Relaxed structures: amorphous SiO2/HfO2 with an oxide layer of 50% Ca and 50% Gd

Each slab has the added oxide between SiO2 below and HfO2 above. Learned potentials melted, quenched and relaxed it. DFT then relaxed only its middle, for up to 12 steps.

A slab (Ca4Gd4Hf24O106Si24), relaxed in r2SCAN:
162
Lattice="10.5 0 0 0 10.5 0 0 0 29" pbc="T T F"
O 0.847 8.879 5.22
O 0.932 1.259 5.436
O 0.265 6.257 5.547
O 2.784 7.264 5.563
Si 1.23 7.497 5.991
O 1.045 3.868 6.141
Si 0.783 10.255 6.072
O 8.918 4.305 6.209
O 5.348 8.243 6.173
O 4.71 5.647 6.3
Si 4.135 7.156 6.42
Si 10.377 4.962 6.454
Si 1.398 2.364 6.565
O 9.794 10.191 6.668
O 8.168 1.87 6.791
O 2.973 2.084 6.867
O 4.761 0.127 6.957
O 6.418 3.913 6.987
O 2.071 10.156 7.09
Si 7.937 3.423 7.164
Si 5.804 9.42 7.241
O 7.31 9.97 7.172
Si 8.584 0.428 7.415
Si 3.33 0.616 7.496
Si 5.347 4.935 7.616
O 1.03 7.616 7.62
O 0.608 2.029 7.946
O 10.328 5.417 8.016
O 3.703 7.353 7.978
O 4.253 4.157 8.525
O 5.888 6.121 8.638
O 8.192 3.64 8.738
O 5.713 8.797 8.745
Si 0.256 6.779 8.785
O 9.165 0.664 8.937
Si 4.938 7.411 9.035
O 3.46 0.611 9.104
O 9.535 7.684 9.322
Si 10.394 1.671 9.353
O 2.517 2.847 10.03
Si 3.899 3.7 10.039
O 1.138 6.272 10.046
O 10.092 3.067 10.139
Si 8.74 4.027 10.205
O 0.965 0.821 10.295
Si 2.539 1.247 10.258
O 8.626 5.641 10.587
O 4.537 7.356 10.602
O 4.99 2.688 10.721
Si 8.952 7.305 10.797
O 3.664 4.966 10.956
O 6.038 0.376 11.113
O 7.885 8.524 11.09
O 7.966 3.29 11.448
O 3.32 0.78 11.603
O 8.601 0.578 11.723
Si 4.894 1.389 11.748
Si 1.018 6.3 11.686
Si 7.333 9.999 11.679
Si 3.964 6.335 11.777
O 10.183 7.277 11.894
O 2.445 6.877 12.212
Si 8.581 2.087 12.416
O 0.713 4.854 12.358
O 10.14 2.445 12.831
O 4.894 5.998 13.021
O 6.746 9.68 13.101
O 4.877 1.925 13.265
Ca 1.083 0.588 13.362
Si 0.624 3.669 13.5
O 7.639 2.091 13.671
O 1.987 2.813 13.731
Ca 6.174 3.943 13.677
O 7.971 7.97 14.591
Si 6.745 9.035 14.56
O 10.471 4.207 14.862
O 5.214 8.654 14.857
O 2.507 0.354 15.028
Hf 3.655 2.233 15.038
O 10.21 0.29 15.197
Ca 4.22 6.312 15.309
O 4.665 3.878 15.387
O 10.359 7.534 15.4
O 7.554 3.977 15.601
O 7.318 10.142 15.625
Gd 8.63 6.007 15.68
Gd 8.328 1.858 15.802
O 2.719 8.107 15.778
Hf 9.207 9.125 15.982
Hf 3.891 9.694 15.994
O 4.819 1.079 16.238
O 2.075 5.548 16.151
O 6.466 6.354 16.194
O 2.31 2.437 16.59
Hf 1.284 7.301 16.794
Hf 1.041 0.617 16.886
Hf 1.026 4.05 16.868
O 10.123 2.443 16.97
Gd 6.069 4.125 17.276
O 8.396 7.766 17.347
O 10.144 5.528 17.43
O 0.318 9.152 17.381
O 8.801 0.114 17.582
O 4.912 8.83 17.578
O 4.618 5.844 17.669
O 2.744 10.239 17.712
Ca 6.316 0.283 18.04
O 7.499 2.348 17.993
Hf 6.274 7.269 17.991
O 2.009 4.241 18.635
O 0.964 1.424 18.708
O 7.267 5.555 18.661
O 2.326 7.364 18.656
Hf 9.359 1.904 18.887
Gd 3.049 2.071 19.095
O 7.045 8.882 19.082
Hf 8.975 9.02 19.079
Hf 9.121 5.54 19.204
Hf 3.42 5.55 19.186
Hf 3.597 8.953 19.17
O 4.534 3.815 19.533
O 4.513 0.261 19.649
O 9.807 3.741 19.658
O 4.756 7.309 19.714
O 9.888 7.295 19.708
O 9.681 0.205 19.851
O 3.422 2.031 21.327
O 8.669 2.029 21.323
O 3.417 5.523 21.329
O 8.666 5.523 21.33
O 3.42 9.022 21.33
O 8.669 9.02 21.328
O 0.695 2.025 21.523
O 5.946 2.024 21.519
O 0.692 5.524 21.532
O 5.944 5.523 21.526
O 0.695 9.022 21.526
O 5.945 9.023 21.523
Hf 4.833 0.274 21.812
Hf 10.083 0.274 21.81
Hf 4.829 3.773 21.811
Hf 10.079 3.774 21.816
Hf 4.83 7.271 21.813
Hf 10.08 7.273 21.819
Hf 2.167 2.025 22.911
Hf 7.417 2.025 22.907
Hf 2.166 5.522 22.915
Hf 7.415 5.522 22.914
Hf 2.166 9.022 22.914
Hf 7.415 9.022 22.911
O 1.02 0.275 23.337
O 3.46 0.276 23.282
O 6.269 0.275 23.337
O 8.709 0.276 23.277
O 1.017 3.772 23.343
O 3.458 3.773 23.285
O 6.267 3.772 23.337
O 8.708 3.772 23.287
O 1.017 7.276 23.346
O 3.457 7.273 23.284
O 6.267 7.274 23.339
O 8.707 7.274 23.289
